Relaxed structures: In0.25Ga0.75As/AlAs0.625Sb0.375 on InP(110)

Each layer is strained to the substrate's lattice, and an alloy is one quasirandom cell.

A superlattice of the two layers (Al32As52Ga24In8Sb12), relaxed in r2SCAN:
128
Lattice="8.3226 0 0 0 11.77 0 0 0 32.6117" pbc="T T T"
As 6.258 4.432 0.94
As 2.076 4.465 0.928
As 2.158 10.283 0.927
Ga 4.172 11.7 0.93
In 8.304 11.724 0.947
Ga 8.312 5.863 0.966
As 6.163 10.188 1.042
Ga 4.184 5.798 1.091
As 4.166 1.268 3.014
In 2.095 2.892 3.04
As 8.231 7.26 3.025
As 8.321 1.348 3.142
In 6.231 2.898 3.07
As 4.255 7.235 3.099
In 2.095 8.752 3.055
Ga 6.228 8.758 3.077
As 2.095 4.492 5.125
Ga 4.177 5.867 5.135
Ga 8.308 5.872 5.095
As 6.242 10.248 5.087
Ga 4.173 11.697 5.096
Ga 8.31 11.703 5.126
As 6.23 4.475 5.162
As 2.079 10.326 5.163
As 8.315 1.555 7.002
As 4.176 1.474 7.064
Ga 2.093 2.945 7.051
Ga 6.233 2.932 7.064
As 0.002 7.375 7.072
As 4.159 7.355 7.08
Ga 2.097 8.771 7.067
Ga 6.225 8.757 7.059
As 6.242 4.442 9.005
As 2.081 4.465 9.01
Ga 4.177 5.854 9.045
Ga 8.306 5.862 9.043
As 2.173 10.251 9.005
Ga 4.177 11.692 9.034
As 6.151 10.172 9.064
In 8.305 11.695 9.062
As 4.164 1.269 11.108
In 2.1 2.903 11.133
In 6.221 2.911 11.146
As 4.255 7.224 11.106
As 8.228 7.253 11.105
In 2.097 8.742 11.141
Ga 6.223 8.749 11.092
As 8.32 1.354 11.241
As 6.24 10.238 13.094
As 2.087 4.504 13.212
Ga 4.171 5.878 13.159
Ga 8.31 5.875 13.174
As 2.078 10.329 13.24
Ga 4.173 11.698 13.184
Ga 8.306 11.696 13.223
As 6.233 4.474 13.253
Ga 6.24 8.742 15.047
As 0.011 1.515 15.133
As 4.15 1.509 15.132
Ga 2.074 2.946 15.123
As 4.146 7.368 15.108
Ga 6.251 2.919 15.157
As 0.012 7.362 15.157
Ga 2.078 8.818 15.17
Al 4.159 5.778 17.001
Al 0.102 0.108 17.148
As 2.068 4.414 17.133
As 6.257 4.422 17.114
Al 0.008 5.856 17.14
As 2.06 10.369 17.122
Sb 6.253 10.364 17.11
Al 4.051 0.087 17.175
As 0.03 1.582 19.141
Al 6.244 2.912 19.063
Sb 4.127 7.342 19.109
Al 1.979 8.885 19.075
As 4.125 1.576 19.173
Al 2.07 3.012 19.181
As 0.054 7.32 19.17
Al 6.361 8.75 19.18
Al 0.004 0.267 21.239
Sb 6.272 4.405 21.24
Al 4.027 5.789 21.217
Sb 2.046 10.397 21.243
Sb 6.276 10.395 21.241
Al 4.155 0.21 21.258
As 2.026 4.381 21.257
Al 0.112 5.96 21.26
As 0.028 1.574 23.338
Al 2.063 2.994 23.323
As 0.048 7.332 23.348
Sb 4.131 7.347 23.321
Al 6.36 8.77 23.316
As 4.127 1.568 23.351
Al 6.253 2.901 23.409
Al 1.98 8.887 23.414
Al 0.098 0.133 25.348
Al 4.047 0.095 25.368
As 2.051 4.404 25.363
As 6.281 4.403 25.354
Al 4.164 5.701 25.363
Al 0.012 5.862 25.369
As 2.042 10.4 25.354
Sb 6.264 10.38 25.394
Al 6.255 2.893 27.29
Al 1.977 8.893 27.3
As 0.032 1.572 27.354
As 4.126 1.568 27.383
Al 2.063 2.996 27.401
As 0.051 7.329 27.396
Sb 4.127 7.354 27.404
Al 6.363 8.767 27.475
Sb 6.268 4.402 29.449
Al 4.159 0.207 29.478
Al 0.005 0.275 29.455
As 2.029 4.37 29.477
Al 4.03 5.774 29.492
Al 0.105 5.958 29.487
Sb 2.046 10.399 29.47
Sb 6.282 10.402 29.554
As 0.013 1.627 31.514
As 4.153 1.531 31.593
Al 6.233 2.917 31.623
Al 2.09 2.993 31.555
Sb 4.151 7.328 31.593
As 0.024 7.35 31.568
Al 1.998 8.832 31.606
Al 6.338 8.796 31.654
